Relaxed crystal structures

Li2PtO3 (Fddd), relaxed in r2SCAN:
{"group": "Fddd", "origin": 2, "cell": {"a": 5.889, "b": 8.442, "c": 17.959}, "sites": [["Pt", "16g", 0.125, 0.125, 0.7083], ["Li", "16g", 0.125, 0.125, 0.0437], ["Li", "16g", 0.125, 0.125, 0.8762], ["O", "16e", 0.8592, 0.125, 0.125], ["O", "32h", 0.6332, 0.3652, 0.0383]]}

MgZn2O3 (R3m), relaxed in r2SCAN:
{"group": "R3m", "cell": {"a": 3.244, "c": 23.323}, "sites": [["Zn", "3a", 0, 0, 0], ["Mg", "3a", 0, 0, 0.2212], ["Zn", "3a", 0, 0, 0.7784], ["O", "3a", 0, 0, 0.0851], ["O", "3a", 0, 0, 0.306], ["O", "3a", 0, 0, 0.863]]}

MgZn2O3 (P63mc), relaxed in r2SCAN:
{"group": "P6_3mc", "cell": {"a": 3.252, "c": 15.478}, "sites": [["Mg", "2b", "1/3", "2/3", 0], ["Zn", "2b", "1/3", "2/3", 0.3355], ["Zn", "2b", "1/3", "2/3", 0.6682], ["O", "2b", "1/3", "2/3", 0.128], ["O", "2b", "1/3", "2/3", 0.4634], ["O", "2b", "1/3", "2/3", 0.7963]]}
